Relaxed crystal structures

Ta4N (R-3m), relaxed in r2SCAN:
{"group": "R-3m", "cell": {"a": 2.937, "c": 31.072}, "sites": [["Ta", "6c", 0, 0, 0.1258], ["Ta", "6c", 0, 0, 0.2887], ["N", "3a", 0, 0, 0]]}

Ta4N (I4/mmm), relaxed in r2SCAN:
{"group": "I4/mmm", "cell": {"a": 4.539, "c": 7.474}, "sites": [["Ta", "4c", 0, 0.5, 0], ["Ta", "4e", 0, 0, 0.2707], ["N", "2a", 0, 0, 0]]}

Ta4N (P21/c), relaxed in r2SCAN:
{"group": "P2_1/c", "cell": {"a": 5.804, "b": 4.901, "c": 5.968, "beta": 113.43}, "sites": [["Ta", "4e", 0.8591, 0.2884, 0.1578], ["Ta", "4e", 0.361, 0.2547, 0.6288], ["N", "2a", 0, 0, 0]]}

Ta4N (I41md), relaxed in r2SCAN:
{"group": "I4_1md", "cell": {"a": 6.941, "c": 6.48}, "sites": [["Ta", "8b", 0, 0.2099, 0], ["Ta", "8b", 0, 0.2362, 0.5161], ["N", "4a", 0, 0, 0.7512]]}

Ta4N (C2/m), relaxed in r2SCAN:
{"group": "C2/m", "cell": {"a": 5.776, "b": 9.345, "c": 2.955, "beta": 103.57}, "sites": [["Ta", "4i", 0.2698, 0, 0.604], ["Ta", "4g", 0, 0.2408, 0], ["N", "2a", 0, 0, 0]]}

Ta4N (P21/c), relaxed in r2SCAN:
{"group": "P2_1/c", "cell": {"a": 5.833, "b": 9.859, "c": 5.859, "beta": 112.83}, "sites": [["Ta", "4e", 0.2733, 0.2747, 0.9624], ["Ta", "4e", 0.9757, 0.9755, 0.2481], ["Ta", "4e", 0.4908, 0.004, 0.2448], ["Ta", "4e", 0.7709, 0.2439, -0.0206], ["N", "4e", 0.135, 0.1235, 0.1111]]}

Ta4N (C2/c), relaxed in r2SCAN:
{"group": "C2/c", "cell": {"a": 9.871, "b": 6.344, "c": 4.984, "beta": 96.4}, "sites": [["Ta", "8f", 0.1311, 0.121, 0.956], ["Ta", "8f", 0.1254, 0.3722, 0.4762], ["N", "4e", 0, 0.1281, 0.25]]}

Ta4N (P-421m), relaxed in r2SCAN:
{"group": "P-42_1m", "cell": {"a": 4.943, "c": 6.369}, "sites": [["Ta", "4e", 0.289, 0.789, 0.1227], ["Ta", "4e", 0.2663, 0.7663, 0.6264], ["N", "2c", 0, 0.5, 0.1404]]}

Ta4N (Fddd), no spin, relaxed in r2SCAN:
{"group": "Fddd", "origin": 1, "cell": {"a": 9.193, "b": 7.227, "c": 18.609}, "sites": [["Ta", "32h", 0.0181, 0.2868, 0.1257], ["Ta", "8a", 0, 0, 0], ["Ta", "8b", 0, 0, 0.5], ["Ta", "16g", 0, 0, 0.2448], ["N", "16g", 0, 0, 0.1235]]}

Ta4N (P2/m), relaxed in r2SCAN:
{"group": "P2/m", "cell": {"a": 5.801, "b": 4.627, "c": 2.954, "beta": 103.24}, "sites": [["Ta", "2m", 0.2648, 0, 0.607], ["Ta", "1b", 0, 0.5, 0], ["Ta", "1e", 0.5, 0.5, 0], ["N", "1a", 0, 0, 0]]}

Ta4N (P21/c), relaxed in r2SCAN:
{"group": "P2_1/c", "cell": {"a": 5.36, "b": 4.909, "c": 5.97, "beta": 97.84}, "sites": [["Ta", "4e", 0.1411, 0.2102, 0.7278], ["Ta", "4e", 0.3603, 0.7466, 0.55], ["N", "2a", 0, 0, 0]]}
